Relaxed surfaces of Mg2Ca3As3 (P63/mcm)

Miller indices refer to the conventional cell with roughly a = 8.2 Å, c = 6.1 Å. A slab's termination, or an adsorbate's site, needn't be the most stable one. Unless it was free, the lattice is the bulk crystal's, which may come from another functional.

A (11-20) slab (18 As, 18 Ca and 12 Mg atoms, net moment 2 μB), relaxed in r2SCAN+rVV10 with the first 20 atoms held:
48
Lattice="6.2527 0 0 0 14.3373 0 0 0 27.4364" pbc="T T F"
Mg 0 4.779 11.649
Mg 3.126 4.779 11.649
Mg 0 9.558 11.649
Mg 3.126 9.558 11.649
As 1.563 7.169 12.578
Ca 4.69 1.882 12.736
Ca 4.69 12.455 12.736
As 1.563 2.779 13.253
As 1.563 11.558 13.253
Ca 4.69 7.169 13.614
Ca 1.563 0 13.822
As 4.69 4.389 14.183
As 4.69 9.948 14.183
Ca 1.563 5.286 14.701
Ca 1.563 9.051 14.701
As 4.69 0 14.858
Mg 0 2.39 15.788
Mg 3.126 2.39 15.788
Mg 0 11.948 15.788
Mg 3.126 11.948 15.788
Mg 3.134 11.971 7.521
Mg 6.245 11.971 7.521
As 1.563 14.063 8.196
Ca 4.69 9.306 8.427
As 1.563 9.894 8.45
Ca 4.69 5.005 8.678
Ca 4.69 0.092 9.016
As 1.563 4.668 9.274
Ca 1.563 7.334 9.705
Ca 1.563 1.996 10.159
As 4.69 2.705 10.165
As 4.69 11.515 10.169
Ca 1.563 12.27 10.434
As 4.69 7.362 10.524
As 1.563 14.144 16.913
Ca 4.69 9.236 17.002
As 1.563 4.464 17.272
Ca 4.69 5.173 17.277
As 1.563 9.99 17.267
Ca 4.69 14.172 17.732
As 4.69 2.501 18.163
Ca 1.563 7.077 18.421
Ca 1.563 2.164 18.758
As 4.69 11.612 18.986
Ca 1.563 12.2 19.009
As 4.69 7.443 19.241
Mg 0.007 9.535 19.915
Mg 3.119 9.535 19.915

A (11-20) slab (18 As, 18 Ca and 12 Mg atoms, net moment 1.8 μB), relaxed in r2SCAN+rVV10 with the first 16 atoms held:
48
Lattice="6.2527 0 0 0 14.3373 0 0 0 26.5068" pbc="T T F"
As 1.563 7.169 11.649
Ca 4.69 1.882 11.806
Ca 4.69 12.455 11.806
As 1.563 2.779 12.324
As 1.563 11.558 12.324
Ca 4.69 7.169 12.684
Ca 1.563 0 12.893
As 4.69 4.389 13.253
As 4.69 9.948 13.253
Ca 1.563 5.286 13.771
Ca 1.563 9.051 13.771
As 4.69 0 13.928
Mg 0 2.39 14.858
Mg 3.126 2.39 14.858
Mg 0 11.948 14.858
Mg 3.126 11.948 14.858
As 1.563 0 7.431
Ca 4.69 4.904 7.592
Ca 4.69 9.434 7.592
Ca 4.69 0 7.845
As 1.563 4.589 8.084
As 1.563 9.748 8.084
Ca 1.563 7.169 8.79
Ca 1.563 2.07 9.22
Ca 1.563 12.267 9.22
As 4.69 2.719 9.272
As 4.69 11.618 9.272
As 4.69 7.169 9.544
Mg 0.022 4.78 10.492
Mg 3.104 4.78 10.492
Mg 0.022 9.557 10.492
Mg 3.104 9.557 10.492
Ca 4.69 5.211 15.989
Ca 4.69 9.126 15.989
As 1.563 0 16.079
As 1.563 4.327 16.382
As 1.563 10.011 16.382
Ca 4.69 0 16.914
Ca 1.563 7.169 17.048
As 4.69 2.754 17.967
As 4.69 11.583 17.967
Ca 1.563 2.105 18.081
Ca 1.563 12.233 18.081
As 4.69 7.169 18.3
Mg 0.048 4.839 18.925
Mg 3.078 4.839 18.925
Mg 0.048 9.498 18.925
Mg 3.078 9.498 18.925

A (10-10) slab (12 As, 12 Ca and 8 Mg atoms, net moment 1.5 μB), relaxed in r2SCAN+rVV10 with the first 10 atoms held:
32
Lattice="6.2527 0 0 0 8.2776 0 0 0 27.4749" pbc="T T F"
As 4.69 0.93 12.796
Ca 1.563 1.965 12.796
Ca 4.69 6.312 12.796
As 1.563 7.348 12.796
Ca 4.69 3.052 14.679
Ca 1.563 5.226 14.679
Mg 0 0 15.186
Mg 3.126 0 15.186
As 1.563 2.534 15.576
As 4.69 5.743 15.576
Ca 1.563 1.221 7.482
Ca 4.69 7.057 7.482
Mg 0 4.139 8.029
Mg 3.126 4.139 8.029
As 4.69 1.532 8.216
As 1.563 6.746 8.216
As 1.563 2.556 10.028
As 4.69 5.722 10.028
Mg 0 0 10.251
Mg 3.126 0 10.251
Ca 4.69 2.971 10.82
Ca 1.563 5.307 10.82
As 4.69 1.635 17.358
As 1.563 6.643 17.358
Mg 0 4.139 17.726
Mg 3.126 4.139 17.726
Ca 1.563 1.096 18.002
Ca 4.69 7.181 18.002
As 1.563 2.975 19.959
As 4.69 5.302 19.959
Ca 4.69 2.546 20.195
Ca 1.563 5.731 20.195

A (0001) slab (12 As, 12 Ca and 8 Mg atoms, net moment 2.9 μB), relaxed in r2SCAN+rVV10 with the first 14 atoms held:
32
Lattice="8.2776 0 0 -4.1388 7.1686 0 0 0 27.5254" pbc="T T F"
As 3.209 0 12.2
Ca 6.104 0 12.2
Ca 1.087 1.882 12.2
As -1.605 2.779 12.2
As 2.534 4.389 12.2
Ca -3.052 5.286 12.2
Mg 4.139 2.39 13.763
Mg 0 4.779 13.763
Ca 2.174 0 15.326
As 5.068 0 15.326
Ca -1.087 1.882 15.326
As 1.605 2.779 15.326
As -2.534 4.389 15.326
Ca 3.052 5.286 15.326
Mg 4.139 2.39 7.851
As 5.078 0.17 8.973
As 1.747 2.686 8.973
As 5.591 4.312 8.973
Ca -1.031 1.993 9.181
Ca 2.928 5.279 9.181
Ca -1.897 7.065 9.181
Mg 0 4.779 10.542
Mg 4.139 2.39 10.681
Mg 0 4.779 16.844
Mg 4.139 2.39 16.984
Ca 6.036 0.104 18.345
Ca 1.211 1.889 18.345
Ca 5.169 5.175 18.345
As -1.453 2.856 18.552
As 2.391 4.482 18.552
As -0.939 6.998 18.552
Mg 0 4.779 19.674

A (10-12) slab (24 As, 24 Ca and 16 Mg atoms, net moment 4 μB), relaxed in r2SCAN+rVV10 with the first 28 atoms held:
64
Lattice="8.2776 0 0 0 15.6414 0 0 0 25.8391" pbc="T T F"
Ca 1.087 6.1 10.734
Ca 3.052 13.92 10.734
Mg 4.139 1.559 11.009
Mg 0 9.38 11.009
As 3.209 4.374 11.487
Ca 6.104 4.374 11.487
As 0.93 12.195 11.487
Ca 6.312 12.195 11.487
Mg 4.139 7.189 11.964
Mg 0 15.01 11.964
Ca 1.087 2.649 12.239
Ca 3.052 10.469 12.239
As 6.673 1.827 12.598
As 5.743 9.647 12.598
As 2.534 0.351 13.241
As 1.605 8.171 13.241
Ca 7.191 7.349 13.6
Ca 5.226 15.17 13.6
Mg 4.139 2.809 13.875
Mg 0 10.629 13.875
Ca 2.174 5.624 14.352
As 5.068 5.624 14.352
Ca 1.965 13.445 14.352
As 7.348 13.445 14.352
Mg 0 0.618 14.83
Mg 4.139 8.439 14.83
Ca 7.191 3.899 15.105
Ca 5.226 11.719 15.105
As 0.798 5.635 7.664
As 3.34 13.455 7.664
Mg 3.04 6.89 7.801
Mg 1.099 14.711 7.801
Ca 6.258 5.271 7.905
Ca 6.159 13.091 7.905
Mg 4.12 0.238 8.346
Mg 0.019 8.058 8.346
As 5.144 2.678 8.506
As 7.273 10.499 8.506
Ca 2.473 3.504 8.634
Ca 1.666 11.325 8.634
Ca 7.278 1.207 9.363
Ca 5.139 9.027 9.363
As 1.759 0.856 9.752
As 2.379 8.676 9.752
As 6.647 6.911 10.443
As 5.769 14.732 10.443
As 1.631 3.087 15.396
As 2.508 10.908 15.396
As 5.898 1.322 16.088
As 6.518 9.143 16.088
Ca 3.139 0.971 16.477
Ca 1 8.792 16.477
Ca 5.804 6.494 17.206
Ca 6.612 14.315 17.206
As 3.134 7.32 17.333
As 1.005 15.141 17.333
Mg 8.259 1.94 17.493
Mg 4.157 9.761 17.493
Ca 2.02 4.727 17.934
Ca 2.119 12.548 17.934
Mg 5.237 3.108 18.038
Mg 7.179 10.929 18.038
As 7.479 4.363 18.175
As 4.937 12.184 18.175
